Relaxed surfaces of Ti5Al11 (C2/m)

Miller indices refer to the conventional cell with roughly a = 9.7 Å, b = 5.6 Å, c = 9.7 Å, beta = 110.1°. A slab's termination, or an adsorbate's site, needn't be the most stable one. Unless it was free, the lattice is the bulk crystal's, which may come from another functional.

A (001) slab (11 Al and 5 Ti atoms), relaxed in r2SCAN with the first 8 atoms held:
16
Lattice="5.5998 0 0 2.7999 4.88 0 0 0 21.6727" pbc="T T F"
Al 1.395 0.729 5.929
Al 4.205 0.729 5.929
Al 5.6 3.144 5.962
Ti 2.8 3.156 6.257
Ti 5.6 4.749 8.321
Al 1.421 2.3 8.434
Al 4.179 2.3 8.434
Al 2.8 4.742 8.405
Ti 5.6 1.463 10.621
Ti 2.8 1.456 10.711
Al 4.214 3.909 10.718
Al 6.986 3.909 10.718
Ti 2.8 3.08 12.9
Al 1.397 0.636 13.1
Al 4.203 0.636 13.1
Al 5.6 3.078 13.183

A (001) slab (11 Al and 5 Ti atoms), relaxed in r2SCAN with the first 8 atoms held:
16
Lattice="5.5998 0 0 2.7999 4.88 0 0 0 21.6727" pbc="T T F"
Al 5.6 3.068 5.976
Al 1.404 0.615 6.06
Al 4.196 0.615 6.06
Ti 2.8 3.062 6.283
Ti 2.8 1.436 8.476
Ti 5.6 1.436 8.476
Al 4.2 3.876 8.476
Al 7 3.876 8.476
Al 1.387 2.264 10.761
Al 4.213 2.264 10.761
Ti 5.6 4.716 10.764
Al 2.8 4.754 10.782
Ti 2.8 3.129 12.907
Al 1.403 0.697 13.224
Al 4.197 0.697 13.224
Al 5.6 3.124 13.188

A (001) slab with H added as an adsorbate (11 Al, 1 H and 5 Ti atoms), relaxed in r2SCAN with the first 8 atoms held:
17
Lattice="5.5998 0 0 2.7999 4.88 0 0 0 21.6727" pbc="T T F"
Al 1.395 0.729 5.929
Al 4.205 0.729 5.929
Al 5.6 3.144 5.962
Ti 2.8 3.156 6.257
Ti 5.6 4.749 8.321
Al 1.421 2.3 8.434
Al 4.179 2.3 8.434
Al 2.8 4.742 8.405
Ti 5.6 1.467 10.648
Ti 2.81 1.447 10.723
Al 4.212 3.914 10.725
Al 7.001 3.897 10.677
Ti 2.803 3.04 12.942
Al 4.173 0.582 13.032
Al 1.361 0.625 13.064
Al 5.616 3.083 13.101
H 4.15 2.201 14.004

A (001) slab with H added as an adsorbate (11 Al, 1 H and 5 Ti atoms), relaxed in r2SCAN with the first 8 atoms held:
17
Lattice="5.5998 0 0 2.7999 4.88 0 0 0 21.6727" pbc="T T F"
Al 5.6 3.068 5.976
Al 1.404 0.615 6.06
Al 4.196 0.615 6.06
Ti 2.8 3.062 6.283
Ti 2.8 1.436 8.476
Ti 5.6 1.436 8.476
Al 4.2 3.876 8.476
Al 7 3.876 8.476
Al 1.416 2.29 10.734
Al 4.201 2.272 10.763
Ti 5.586 4.722 10.801
Al 2.795 4.763 10.797
Ti 2.843 3.163 12.954
Al 5.642 3.115 13.13
Al 1.406 0.746 13.186
Al 4.177 0.691 13.203
H 4.178 3.927 14.086

A (001) slab with N added as an adsorbate (11 Al, 1 N and 5 Ti atoms), relaxed in r2SCAN with the first 8 atoms held:
17
Lattice="5.5998 0 0 2.7999 4.88 0 0 0 21.6727" pbc="T T F"
Al 5.6 3.068 5.976
Al 1.404 0.615 6.06
Al 4.196 0.615 6.06
Ti 2.8 3.062 6.283
Ti 2.8 1.436 8.476
Ti 5.6 1.436 8.476
Al 4.2 3.876 8.476
Al 7 3.876 8.476
Al 2.8 4.743 10.738
Al 1.392 2.253 10.755
Al 4.208 2.253 10.755
Ti 5.6 4.721 10.813
Al 5.6 3.144 12.993
Ti 2.8 3.277 13.052
Al 1.477 0.846 13.354
Al 4.122 0.846 13.354
N 2.8 4.832 14.036

A (001) slab with N added as an adsorbate (11 Al, 1 N and 5 Ti atoms), relaxed in r2SCAN with the first 8 atoms held:
17
Lattice="5.5998 0 0 2.7999 4.88 0 0 0 21.6727" pbc="T T F"
Al 1.395 0.729 5.929
Al 4.205 0.729 5.929
Al 5.6 3.144 5.962
Ti 2.8 3.156 6.257
Ti 5.6 4.749 8.321
Al 1.421 2.3 8.434
Al 4.179 2.3 8.434
Al 2.8 4.742 8.405
Ti 5.624 1.453 10.632
Ti 2.817 1.458 10.719
Al 4.228 3.922 10.687
Al 6.983 3.899 10.728
Al 4.254 0.604 12.898
Ti 2.94 3.128 13.056
Al 1.483 0.721 13.192
Al 5.828 3.028 13.378
N 4.316 3.903 13.978

A (001) slab with N added as an adsorbate (11 Al, 1 N and 5 Ti atoms), relaxed in r2SCAN with the first 8 atoms held:
17
Lattice="5.5998 0 0 2.7999 4.88 0 0 0 21.6727" pbc="T T F"
Al 5.6 3.068 5.976
Al 1.404 0.615 6.06
Al 4.196 0.615 6.06
Ti 2.8 3.062 6.283
Ti 2.8 1.436 8.476
Ti 5.6 1.436 8.476
Al 4.2 3.876 8.476
Al 7 3.876 8.476
Al 1.395 2.257 10.765
Al 4.204 2.257 10.765
Al 2.799 4.736 10.757
Ti 5.599 4.715 10.773
Al 5.599 3.128 12.993
Ti 2.799 3.026 13.064
Al 1.333 0.641 13.362
Al 4.265 0.641 13.362
N 2.798 1.507 14.108
